Relaxed surfaces of HfRe3N6 (P63/mcm)

Miller indices refer to the conventional cell with roughly a = 5.0 Å, c = 10.7 Å. A slab's termination, or an adsorbate's site, needn't be the most stable one. Unless it was free, the lattice is the bulk crystal's, which may come from another functional.

A (10-12) slab with N4Re2 beyond the crystal's formula (6 Hf, 40 N and 20 Re atoms), relaxed in r2SCAN:
66
Lattice="4.9364 0 0 0 13.7579 0 0 0 25.6978" pbc="T T F"
N 1.586 1.073 7.498
N 0.882 7.952 7.498
N 0.868 4.7 8.218
Re 1.751 6.576 8.157
N 1.6 11.579 8.218
Re 0.717 13.455 8.157
N 3.982 0.284 8.631
N 3.422 7.163 8.631
Re 4.179 5.417 9.108
Re 3.225 12.296 9.108
N 3.316 3.582 9.263
N 4.089 10.461 9.263
Hf 2.462 1.633 9.353
Hf 0.006 8.512 9.353
N 0.883 6.547 9.886
N 1.585 13.426 9.886
Re 1.683 4.598 10.088
Re 0.785 11.477 10.088
N 0.878 2.708 10.401
N 1.59 9.587 10.401
N 3.352 5.507 10.928
N 4.053 12.386 10.928
Re 4.162 3.65 11.196
Re 3.242 10.528 11.196
N 3.288 1.828 11.478
N 4.116 8.707 11.478
N 0.868 4.629 11.98
N 1.6 11.507 11.98
Re 1.655 2.77 12.309
Re 0.813 9.649 12.309
N 0.821 0.929 12.64
N 1.647 7.808 12.64
Hf 2.468 5.788 12.849
Hf 0 12.666 12.849
N 3.289 3.767 13.058
N 4.115 10.646 13.058
Re 4.123 1.926 13.389
Re 3.281 8.805 13.389
N 3.336 0.068 13.717
N 4.068 6.946 13.717
N 0.82 2.868 14.22
N 1.648 9.747 14.22
Re 1.694 1.047 14.502
Re 0.774 7.925 14.502
N 1.585 6.068 14.77
N 0.884 12.947 14.77
N 3.346 1.988 15.297
N 4.058 8.867 15.297
Re 4.151 0.098 15.61
Re 3.253 6.977 15.61
N 4.053 5.028 15.812
N 3.351 11.907 15.812
Hf 4.931 3.063 16.345
Hf 2.474 9.942 16.345
N 0.848 1.114 16.434
N 1.621 7.993 16.434
Re 0.757 6.158 16.59
Re 1.711 13.037 16.59
N 1.514 4.412 17.067
N 0.954 11.291 17.067
Re 3.186 4.999 17.541
N 4.069 6.875 17.48
Re 4.219 11.878 17.541
N 3.336 13.754 17.48
N 4.054 3.623 18.2
N 3.35 10.502 18.2

A (10-12) slab (8 Hf, 48 N and 24 Re atoms), relaxed in r2SCAN:
80
Lattice="4.9364 0 0 0 13.7579 0 0 0 29.047" pbc="T T F"
N 3.356 5.336 7.5
N 3.308 2.066 8.213
Re 4.211 3.942 8.164
N 1.176 11.359 8.321
N 0.944 4.526 8.651
Re 1.675 2.763 9.111
Re 0.74 9.876 9.223
N 0.797 0.897 9.259
Hf 2.475 5.921 9.328
N 1.681 7.956 9.284
Hf 0.031 12.61 9.535
N 3.32 3.906 9.877
N 4.089 10.675 9.885
Re 4.119 1.937 10.07
Re 3.313 8.885 10.17
N 3.321 0.024 10.37
N 4.098 6.969 10.363
N 0.856 2.826 10.938
N 1.595 9.807 10.985
Re 1.671 0.964 11.174
Re 0.802 7.903 11.199
N 1.659 6.055 11.436
N 0.8 12.887 11.481
N 3.31 1.943 11.968
N 4.09 8.822 12.035
Re 4.092 0.081 12.293
Re 3.301 6.955 12.274
N 4.125 5.094 12.63
N 3.277 11.986 12.684
Hf 4.906 3.083 12.836
Hf 2.471 9.959 12.878
N 0.799 1.066 13.04
N 1.673 7.944 13.06
Re 0.838 6.105 13.347
Re 1.63 12.99 13.392
N 1.611 4.245 13.754
N 0.853 11.143 13.804
N 3.267 0.196 14.178
N 4.133 7.047 14.152
Re 3.265 5.229 14.502
Re 4.14 12.133 14.545
N 4.137 3.408 14.87
N 3.271 10.315 14.895
N 1.615 6.22 15.243
N 0.857 13.117 15.293
Re 0.838 4.373 15.655
Re 1.63 11.258 15.7
N 1.669 2.538 16.007
N 0.795 9.418 15.987
Hf 2.498 0.521 16.211
Hf 4.933 7.404 16.169
N 4.128 5.376 16.363
N 3.279 12.269 16.417
Re 3.313 3.524 16.754
Re 4.104 10.407 16.773
N 3.314 8.54 17.012
N 4.094 1.662 17.079
N 1.668 4.476 17.566
N 0.809 11.308 17.611
Re 1.666 9.459 17.848
Re 0.797 2.64 17.873
N 1.612 0.778 18.109
N 0.874 7.556 18.062
N 4.083 3.58 18.677
N 3.307 10.393 18.684
Re 4.091 8.478 18.877
Re 3.285 1.668 18.977
N 3.316 6.688 19.162
N 4.084 13.457 19.17
Hf 2.437 4.752 19.512
Hf 4.93 11.442 19.719
N 1.671 2.707 19.788
Re 1.728 7.487 19.824
N 0.787 9.407 19.763
Re 0.793 0.842 19.936
N 1.524 12.836 20.396
N 1.292 6.004 20.726
N 4.097 1.538 20.834
Re 3.194 13.42 20.883
N 4.049 12.026 21.547

A (10-12) slab with N2 beyond the crystal's formula (6 Hf, 38 N and 18 Re atoms), relaxed in r2SCAN:
62
Lattice="4.9364 0 0 0 13.7579 0 0 0 25.6978" pbc="T T F"
N 3.314 5.266 7.502
N 3.327 1.995 8.224
Re 4.168 3.897 8.171
N 4.103 8.961 8.319
N 1.13 11.345 8.286
N 0.937 4.446 8.615
Re 0.715 9.8 9.044
Re 1.701 2.72 9.116
N 1.616 7.854 9.243
N 0.833 0.871 9.314
Hf 2.422 5.906 9.35
Hf 0.007 12.499 9.633
N 3.318 3.865 9.892
Re 3.291 8.845 10.028
Re 4.15 1.901 10.1
N 4.17 10.699 10.05
N 3.341 0.015 10.423
N 4.043 6.934 10.365
N 0.872 2.832 10.929
N 1.628 9.754 10.879
Re 1.692 0.981 11.217
Re 0.772 7.895 11.161
N 1.636 6.052 11.434
N 0.832 12.917 11.536
N 3.335 1.961 11.992
N 4.054 8.833 11.963
Re 4.119 0.109 12.349
Re 3.271 6.986 12.271
N 4.114 5.143 12.613
N 3.293 12.029 12.681
Hf 0 3.131 12.849
Hf 2.468 10.01 12.849
N 1.643 7.99 13.017
N 0.822 1.118 13.085
Re 0.817 6.152 13.348
Re 1.666 13.033 13.427
N 1.601 4.3 13.706
N 0.882 11.187 13.734
N 4.104 7.102 14.162
N 3.301 0.209 14.263
Re 3.245 5.28 14.481
Re 4.164 12.124 14.537
N 4.064 3.43 14.769
N 3.308 10.265 14.819
N 1.596 6.247 15.275
N 0.894 13.085 15.333
Re 0.786 4.361 15.598
N 0.767 9.32 15.648
Re 1.645 11.175 15.67
N 1.618 2.396 15.806
Hf 4.93 7.52 16.065
Hf 2.514 0.356 16.348
N 4.103 5.39 16.384
N 3.321 12.165 16.455
Re 3.236 3.542 16.582
Re 4.221 10.219 16.654
N 3.999 1.816 17.082
N 3.806 8.675 17.412
N 0.834 11.058 17.379
Re 0.768 2.364 17.527
N 1.609 4.267 17.474
N 1.622 0.996 18.196

A (10-12) slab with Hf2N6Re2 beyond the crystal's formula (8 Hf, 42 N and 20 Re atoms), relaxed in r2SCAN:
70
Lattice="4.9364 0 0 0 13.7579 0 0 0 27.7468" pbc="T T F"
N 0.924 4.562 7.687
N 4.289 6.993 7.972
Re 4.287 5.273 8.396
N 4.123 10.739 8.603
N 1.458 13.181 8.605
N 3.348 3.034 8.716
Hf 4.835 8.828 8.794
Hf 2.477 1.182 9.291
Re 1.711 4.208 9.32
Re 0.737 11.79 9.416
N 1.579 9.797 9.561
N 0.912 2.385 9.893
N 3.327 5.286 10.121
N 4.063 12.596 10.326
Re 3.189 10.744 10.417
Re 4.165 3.424 10.57
N 4.074 8.838 10.668
N 3.283 1.641 11.114
N 0.881 4.473 11.239
N 1.575 11.624 11.302
Re 0.815 9.703 11.52
Re 1.648 2.665 11.817
N 1.641 7.785 11.798
Hf 2.44 5.69 11.992
N 0.818 0.858 12.24
Hf 4.881 12.592 12.249
N 4.076 10.642 12.318
N 3.297 3.727 12.446
Re 3.261 8.794 12.557
Re 4.12 1.887 12.947
N 4.061 6.925 12.904
N 3.334 0.045 13.322
N 1.645 9.727 13.391
N 0.826 2.856 13.709
Re 0.785 7.902 13.663
N 1.642 6.062 14.038
Re 1.683 1.016 14.084
N 4.071 8.873 14.425
N 0.824 12.949 14.356
N 3.344 1.993 14.843
Re 3.284 7.031 14.799
Re 4.144 0.124 15.19
N 4.108 5.192 15.301
N 3.329 12.034 15.428
N 1.65 8.06 15.507
Hf 2.524 10.084 15.497
Hf 0.028 3.228 15.755
N 0.827 1.133 15.949
Re 0.82 6.253 15.93
Re 1.654 12.973 16.227
N 0.893 11.052 16.445
N 1.587 4.445 16.508
N 4.121 7.277 16.633
N 3.331 0.08 17.079
Re 3.239 5.494 17.177
Re 4.216 11.932 17.33
N 3.342 10.08 17.421
N 4.077 3.632 17.626
N 1.556 6.533 17.854
N 0.889 12.879 18.186
Re 1.731 10.886 18.331
Re 0.757 4.71 18.427
Hf 4.928 7.736 18.456
Hf 2.57 0.09 18.953
N 4.057 5.884 19.031
N 1.01 9.495 19.142
N 3.281 11.937 19.144
Re 3.118 3.645 19.351
N 3.116 1.925 19.775
N 1.545 4.357 20.06

A (10-12) slab with HfN4Re beyond the crystal's formula (8 Hf, 46 N and 22 Re atoms), relaxed in r2SCAN:
76
Lattice="4.9364 0 0 0 13.7579 0 0 0 29.047" pbc="T T F"
N 1.541 1.009 7.547
N 1.607 11.462 8.218
Re 0.709 13.374 8.215
N 3.959 0.166 8.713
Re 3.242 12.128 9.11
Hf 2.494 1.783 9.32
N 3.189 3.758 9.281
N 0.982 6.329 9.332
N 4.148 10.16 9.312
Hf 0.109 8.181 9.816
N 1.618 13.273 9.902
Re 1.681 4.855 10.089
Re 0.806 11.299 10.056
N 0.859 2.875 10.249
N 1.617 9.376 10.466
N 4.076 12.2 10.916
N 3.269 5.621 10.987
Re 4.153 3.785 11.08
Re 3.278 10.359 11.22
N 3.292 1.897 11.341
N 4.151 8.541 11.639
N 0.833 4.701 11.959
N 1.628 11.376 11.961
Re 1.629 2.79 12.174
Re 0.84 9.55 12.401
N 0.806 0.898 12.513
Hf 0.072 12.631 12.75
N 1.665 7.73 12.814
Hf 2.461 5.672 12.896
N 3.288 3.737 12.984
N 4.14 10.575 13.084
Re 4.105 1.909 13.244
Re 3.31 8.734 13.517
N 3.33 0.04 13.634
N 4.08 6.896 13.916
N 0.801 2.853 14.054
N 1.664 9.712 14.274
Re 1.67 1.04 14.381
Re 0.798 7.878 14.666
N 0.804 12.964 14.773
N 1.667 6.065 14.993
N 3.324 2.023 15.131
N 4.075 8.878 15.413
Re 4.094 0.184 15.53
Re 3.3 7.009 15.803
N 3.265 12.101 15.963
N 4.117 5.181 16.064
N 0.803 1.188 16.233
Hf 0.007 3.246 16.151
Hf 2.396 10.045 16.297
N 1.662 8.02 16.534
Re 1.628 13.126 16.646
Re 0.839 6.128 16.873
N 1.636 4.217 17.088
N 0.84 11.3 17.086
N 3.254 0.377 17.409
N 4.112 7.021 17.706
Re 4.127 12.317 17.827
Re 3.252 5.133 17.967
N 4.135 3.298 18.06
N 3.328 10.476 18.131
N 0.851 13.3 18.581
N 1.609 6.043 18.798
Re 0.787 4.064 18.958
Re 1.662 11.378 18.991
N 0.85 9.403 19.145
Hf 2.359 0.737 19.231
N 1.486 2.589 19.715
Hf 4.91 7.135 19.727
N 3.257 12.517 19.735
N 4.216 5.16 19.766
Re 4.163 10.548 19.937
N 3.446 8.752 20.334
Re 1.76 9.302 20.832
N 0.861 11.214 20.829
N 0.927 7.909 21.5

A (10-12) slab with N6Re2 beyond the crystal's formula (6 Hf, 42 N and 20 Re atoms), relaxed in r2SCAN:
68
Lattice="4.9364 0 0 0 13.7579 0 0 0 26.5846" pbc="T T F"
N 1.572 1.314 7.706
N 3.332 10.56 7.943
N 4.048 3.675 7.953
Re 3.132 2.243 8.476
N 4.043 0.435 8.616
Re 4.198 9.194 8.609
N 3.334 7.306 8.676
N 0.954 9.763 9.059
Re 0.81 1.169 9.38
N 1.7 3.071 9.396
Re 1.716 8.034 9.562
N 0.851 6.203 9.746
N 1.611 13.082 9.743
Hf 0.047 4.176 9.777
Hf 2.463 11.143 9.804
N 4.135 2.221 10.255
N 3.344 9.177 10.338
Re 3.276 0.356 10.514
Re 4.156 7.22 10.555
N 4.069 12.233 10.819
N 3.362 5.34 10.88
N 1.606 1.262 11.326
N 0.886 8.144 11.376
Re 0.773 13.19 11.626
Re 1.695 6.286 11.664
N 1.65 11.358 11.903
N 0.806 4.484 11.975
N 4.076 0.412 12.411
N 3.335 7.28 12.441
Re 3.289 12.303 12.725
Re 4.123 5.432 12.781
N 3.286 3.582 13.101
N 4.115 10.456 13.056
Hf 2.468 1.565 13.292
Hf 0 8.444 13.292
N 0.821 6.433 13.529
N 1.65 13.307 13.483
Re 0.814 11.457 13.804
Re 1.647 4.586 13.86
N 1.601 9.609 14.143
N 0.86 2.719 14.174
N 4.13 12.405 14.609
N 3.286 5.53 14.682
Re 3.241 10.602 14.921
Re 4.163 3.699 14.959
N 4.05 8.744 15.209
N 3.331 1.869 15.259
N 1.575 11.548 15.705
N 0.868 4.656 15.765
Re 0.781 9.669 16.03
Re 1.661 2.774 16.071
N 1.593 7.712 16.247
N 0.801 0.91 16.33
N 3.325 3.806 16.841
Hf 2.474 5.746 16.78
N 4.086 10.686 16.838
Hf 4.89 12.713 16.808
Re 3.22 8.854 17.023
N 3.237 0.06 17.189
Re 4.126 1.962 17.205
N 3.983 7.125 17.525
N 1.602 9.582 17.909
N 0.894 2.696 17.969
Re 0.739 7.694 17.976
Re 1.804 0.888 18.109
N 1.604 6.328 18.642
N 0.888 13.213 18.631
N 3.364 1.817 18.879

A (10-12) slab with HfN2Re beyond the crystal's formula (8 Hf, 44 N and 22 Re atoms), relaxed in r2SCAN:
74
Lattice="4.9364 0 0 0 13.7579 0 0 0 26.86" pbc="T T F"
N 1.177 2.943 7.232
N 1.291 9.822 7.232
Re 0.762 1.435 8.113
Re 1.706 8.314 8.113
N 0.745 6.353 8.19
N 1.723 13.232 8.19
Hf 0.008 4.187 8.433
Hf 2.46 11.066 8.433
N 4.112 2.234 8.79
N 3.293 9.113 8.79
Re 3.334 0.425 9.056
Re 4.071 7.303 9.056
N 3.282 5.375 9.246
N 4.123 12.254 9.246
N 1.619 1.345 9.871
N 0.849 8.224 9.871
Re 1.648 6.326 10.079
Re 0.82 13.205 10.079
N 0.79 4.467 10.355
N 1.678 11.346 10.355
N 4.113 0.372 10.92
N 3.291 7.251 10.92
Re 4.074 5.388 11.182
Re 3.331 12.266 11.182
N 3.269 3.531 11.565
N 4.135 10.41 11.565
Hf 2.483 1.506 11.769
Hf 4.921 8.384 11.769
N 0.779 6.37 11.947
N 1.689 13.249 11.947
Re 1.622 4.538 12.272
Re 0.846 11.417 12.272
N 0.851 2.687 12.69
N 1.618 9.566 12.69
N 3.259 5.493 13.067
N 4.146 12.372 13.067
Re 4.134 3.676 13.43
Re 3.271 10.555 13.43
N 3.259 1.86 13.793
N 4.146 8.739 13.793
N 0.851 4.666 14.17
N 1.618 11.545 14.17
Re 1.622 2.815 14.588
Re 0.846 9.694 14.588
N 0.779 0.983 14.913
N 1.689 7.861 14.913
Hf 2.483 5.847 15.091
Hf 4.921 12.726 15.091
N 3.269 3.822 15.295
N 4.135 10.701 15.295
Re 4.074 1.965 15.678
Re 3.331 8.844 15.678
N 3.291 0.101 15.94
N 4.113 6.98 15.94
N 0.79 2.886 16.505
N 1.678 9.765 16.505
Re 1.648 1.027 16.781
Re 0.82 7.905 16.781
N 1.619 6.008 16.989
N 0.849 12.887 16.989
N 3.282 1.978 17.614
N 4.123 8.857 17.614
Re 4.071 0.049 17.804
Re 3.334 6.928 17.804
N 4.112 5.119 18.07
N 3.293 11.998 18.07
Hf 0.008 3.166 18.427
Hf 2.46 10.045 18.427
N 0.745 1 18.67
Re 0.762 5.918 18.747
N 1.723 7.879 18.67
Re 1.706 12.797 18.747
N 1.177 4.41 19.628
N 1.291 11.289 19.628

A (10-12) slab with HfN4Re beyond the crystal's formula (8 Hf, 46 N and 22 Re atoms), relaxed in r2SCAN:
76
Lattice="4.9364 0 0 0 13.7579 0 0 0 27.7468" pbc="T T F"
N 1.15 2.894 7.643
N 4.144 0.48 7.671
N 1.3 9.778 7.669
Re 0.753 1.341 8.402
Re 1.737 8.296 8.569
N 1.658 13.099 8.616
N 0.764 6.343 8.668
Hf 4.917 4.059 8.94
Hf 2.413 11.08 8.88
N 3.338 9.056 9.179
Re 3.314 0.368 9.359
N 4.193 2.242 9.384
Re 4.089 7.271 9.521
N 3.297 5.351 9.714
N 4.073 12.202 9.724
N 1.646 1.276 10.233
N 0.87 8.225 10.32
Re 1.662 6.317 10.542
Re 0.798 13.164 10.513
N 0.814 4.465 10.83
N 1.666 11.317 10.827
N 4.082 0.352 11.311
N 3.306 7.241 11.383
Re 4.09 5.381 11.646
Re 3.308 12.259 11.654
N 3.268 3.533 12.009
N 4.131 10.409 12.019
Hf 2.496 1.495 12.127
Hf 4.934 8.382 12.206
N 0.796 6.374 12.413
N 1.662 13.265 12.388
Re 1.628 4.535 12.732
Re 0.836 11.426 12.734
N 0.852 2.681 13.118
N 1.623 9.576 13.128
N 3.266 5.49 13.524
N 4.143 12.386 13.538
Re 4.128 3.666 13.869
Re 3.276 10.565 13.878
N 3.262 1.846 14.209
N 4.138 8.742 14.223
N 0.846 4.656 14.619
N 1.616 11.551 14.629
Re 1.633 2.806 15.012
Re 0.84 9.697 15.015
N 1.673 7.858 15.334
N 0.806 0.967 15.359
Hf 2.471 5.849 15.54
Hf 4.909 12.737 15.62
N 3.273 3.823 15.728
N 4.136 10.698 15.738
Re 4.097 1.973 16.093
Re 3.314 8.85 16.101
N 3.323 0.122 16.436
N 4.099 6.991 16.364
N 0.803 2.915 16.92
N 1.654 9.767 16.917
Re 1.67 1.068 17.234
Re 0.806 7.915 17.205
N 1.599 6.007 17.427
N 0.823 12.955 17.514
N 3.331 2.03 18.023
N 4.108 8.881 18.033
Re 3.315 6.96 18.226
Re 4.09 0.106 18.388
N 3.211 11.989 18.363
N 4.066 5.176 18.568
Hf 2.488 10.173 18.806
Hf 0.055 3.152 18.866
N 0.81 1.132 19.131
N 1.704 7.889 19.079
Re 0.731 5.936 19.178
Re 1.716 12.89 19.345
N 1.169 4.454 20.078
N 1.319 11.338 20.104
N 3.261 13.751 20.076
